Relaxed crystal structures

RbFe(SeO4)2 (P321), relaxed in r2SCAN+U:
{"group": "P321", "cell": {"a": 5.163, "c": 8.405}, "sites": [["Rb", "1a", 0, 0, 0], ["Fe", "1b", 0, 0, 0.5], ["Se", "2d", "1/3", "2/3", 0.2828], ["O", "2d", "1/3", "2/3", 0.0907], ["O", "6g", 0.0804, 0.7488, 0.3466]]}

Rb2FeO3 (Cmcm), relaxed in r2SCAN+U:
{"group": "Cmcm", "cell": {"a": 12.796, "b": 6.33, "c": 5.895}, "sites": [["Rb", "8g", 0.1538, 0.268, 0.25], ["Fe", "4c", 0, 0.8242, 0.25], ["O", "4a", 0, 0, 0], ["O", "8g", 0.1244, 0.7093, 0.25]]}

Rb2GeO3 (C2/c), relaxed in r2SCAN+U:
{"group": "C2/c", "cell": {"a": 10.395, "b": 7.336, "c": 5.33, "beta": 93.06}, "sites": [["Rb", "8f", 0.1596, 0.1466, 0.2361], ["Ge", "4e", 0, 0.5779, 0.25], ["O", "4e", 0, 0.8165, 0.25], ["O", "8f", 0.1165, 0.4802, 0.4854]]}

Rb2FeO3 (C2/c), relaxed in r2SCAN:
{"group": "C2/c", "cell": {"a": 10.28, "b": 7.378, "c": 5.306, "beta": 90.11}, "sites": [["Rb", "8f", 0.1595, 0.1499, 0.2382], ["Fe", "4e", 0, 0.5743, 0.25], ["O", "4e", 0, 0.8181, 0.25], ["O", "8f", 0.1176, 0.4712, 0.4998]]}

Rb3Fe5O9 (P-3m1), relaxed in r2SCAN+U:
{"group": "P-3m1", "cell": {"a": 6.134, "c": 6.839}, "sites": [["Rb", "3f", 0.5, 0, 0.5], ["Fe", "3e", 0.5, 0, 0], ["Fe", "2c", 0, 0, 0.2267], ["O", "1b", 0, 0, 0.5], ["O", "2d", "1/3", "2/3", 0.1551], ["O", "6i", 0.8275, 0.1725, 0.1619]]}

Rb2Fe5O9 (P-3m1), relaxed in r2SCAN+U:
{"group": "P-3m1", "cell": {"a": 5.933, "c": 7.153}, "sites": [["Rb", "2d", "1/3", "2/3", 0.4711], ["Fe", "2c", 0, 0, 0.2411], ["Fe", "3e", 0.5, 0, 0], ["O", "1b", 0, 0, 0.5], ["O", "2d", "1/3", "2/3", 0.8619], ["O", "6i", 0.1727, 0.8273, 0.1554]]}

Rb2Fe4O7 (C2/m), relaxed in r2SCAN+U:
{"group": "C2/m", "cell": {"a": 15.642, "b": 3.162, "c": 6.94, "beta": 89.41}, "sites": [["Rb", "4i", 0.3457, 0, 0.4988], ["Fe", "4i", 0.331, 0, 0.0009], ["Fe", "4i", 0.0005, 0, 0.2318], ["O", "2c", 0, 0, 0.5], ["O", "4i", 0.8851, 0, 0.1612], ["O", "4i", 0.2196, 0, 0.1483], ["O", "4i", 0.5598, 0, 0.1674]]}

Rb2Fe2O5 (P4/nmm), relaxed in r2SCAN+U:
{"group": "P4/nmm", "origin": 2, "cell": {"a": 6.903, "c": 6.106}, "sites": [["Rb", "4e", 0, 0, 0.5], ["Fe", "2c", 0.25, 0.25, 0.9834], ["Fe", "2a", 0.75, 0.25, 0], ["O", "8i", 0.25, 0.5281, 0.8642], ["O", "2c", 0.25, 0.25, 0.2739]]}

Rb3Fe2O5 (Cm), relaxed in r2SCAN+U:
{"group": "Cm", "cell": {"a": 9.973, "b": 5.913, "c": 7.582, "beta": 91.47}, "sites": [["Rb", "2a", 0, 0, 0.02], ["Rb", "2a", 0.681, 0, 0.3538], ["Rb", "2a", 0.3167, 0, 0.6647], ["Fe", "2a", 0.3195, 0, 0.1047], ["Fe", "2a", 0.6505, 0, 0.9174], ["O", "2a", 0.2396, 0, 0.3023], ["O", "2a", 0.6032, 0, 0.6888], ["O", "2a", 0.4978, 0, 0.0651], ["O", "4b", 0.2576, 0.25, 0.99]]}

Rb5Fe4O9 (C2), relaxed in r2SCAN+U:
{"group": "C2", "cell": {"a": 9.717, "b": 5.842, "c": 11.209, "beta": 93.36}, "sites": [["Rb", "2a", 0, 0, 0], ["Rb", "4c", 0.17, 0.504, 0.4506], ["Rb", "4c", 0.1716, 0.4956, 0.1419], ["Fe", "4c", 0.0033, 0.9983, 0.3422], ["Fe", "4c", 0.1637, 0.4997, 0.762], ["O", "2b", 0, 0.8926, 0.5], ["O", "4c", 0.0481, 0.7569, 0.7604], ["O", "4c", 0.1106, 0.2578, 0.6637], ["O", "4c", 0.1742, 0.3895, 0.9093], ["O", "4c", 0.1764, 0.104, 0.3045]]}
